Relaxed structures: Ge0.9375Sn0.0625/Si0.46875Ge0.53125 on Si0.25Ge0.75(001)

Each layer is strained to the substrate's lattice, and an alloy is one quasirandom cell.

A superlattice of the two layers (Ge74Si20Sn2), relaxed in r2SCAN:
96
Lattice="7.9139 0 0 0 7.9139 0 0 0 33.8779" pbc="T T T"
Ge 3.982 3.958 0.717
Ge 3.958 7.909 0.738
Ge 0.001 0 0.791
Ge 7.889 3.953 0.771
Ge 1.994 3.955 2.13
Ge 1.994 -0.001 2.195
Ge 5.919 3.962 2.207
Ge 5.921 7.906 2.199
Ge 1.999 2.008 3.579
Ge 5.915 1.976 3.621
Ge 1.985 5.903 3.589
Ge 5.926 5.936 3.644
Ge 0.019 1.999 4.988
Ge 0.021 5.913 5.04
Ge 3.937 1.997 5.055
Ge 3.933 5.912 5.057
Ge 0.082 0.027 6.389
Ge 3.867 7.913 6.44
Ge 0.001 3.926 6.479
Ge 3.956 3.954 6.528
Ge 1.952 0.026 7.923
Sn 5.952 0.019 7.941
Ge 1.957 3.938 7.937
Ge 5.957 3.927 7.946
Ge 1.894 5.942 9.317
Ge 1.975 1.981 9.41
Ge 6.032 5.839 9.411
Ge 5.931 2.064 9.506
Ge 0.021 2 10.885
Ge 3.931 2.004 10.901
Ge 0.031 5.916 10.874
Sn 3.938 5.921 10.881
Ge 0.001 0.001 12.296
Ge 0.036 3.958 12.337
Ge 3.96 0.089 12.388
Ge 3.924 3.878 12.431
Ge 1.957 0.018 13.77
Ge 5.961 0.022 13.774
Ge 1.955 3.941 13.839
Ge 5.96 3.94 13.764
Ge 1.948 1.958 15.243
Ge 5.968 1.987 15.221
Ge 5.941 5.932 15.178
Ge 1.974 5.957 15.214
Ge 3.964 1.975 16.618
Ge 3.971 5.942 16.62
Ge 7.901 5.943 16.637
Ge 7.909 1.975 16.684
Ge 3.938 3.957 18.044
Ge 3.994 0.003 18.054
Ge 0.019 3.969 18.083
Ge 7.878 7.905 18.092
Si 1.991 3.965 19.443
Si 5.923 0.02 19.48
Ge 5.922 3.937 19.48
Ge 1.992 7.906 19.455
Si 5.909 1.95 20.841
Ge 2.006 2.011 20.832
Ge 2.01 5.901 20.857
Ge 5.905 5.967 20.862
Si 3.981 1.978 22.209
Ge 7.888 1.978 22.219
Ge 0.001 5.934 22.265
Si 3.958 5.934 22.259
Si 0.026 0.014 23.609
Si 3.932 0.014 23.552
Si 3.99 3.942 23.552
Si 7.883 3.942 23.609
Si 1.994 0.033 24.922
Ge 5.921 0.028 24.928
Ge 1.995 3.925 24.922
Si 5.921 3.928 24.928
Si 2.009 1.95 26.299
Si 5.906 2.008 26.301
Ge 5.904 5.903 26.303
Ge 2.009 5.967 26.302
Ge 0.001 1.98 27.644
Si 3.956 1.98 27.642
Si 3.96 5.935 27.694
Ge 7.91 5.935 27.7
Ge 3.992 0.015 29.036
Ge 3.926 3.943 29.04
Ge 7.878 0.017 29.1
Ge 0.029 3.941 29.104
Ge 1.996 0.008 30.454
Si 5.915 0.034 30.475
Si 1.997 3.947 30.467
Ge 5.916 3.923 30.475
Ge 2.011 5.91 31.848
Ge 5.902 5.966 31.838
Si 5.901 1.949 31.854
Ge 2.012 2.002 31.866
Si 3.988 1.972 33.236
Ge 7.88 1.972 33.227
Si 3.963 5.939 33.241
Ge 7.908 5.939 33.239
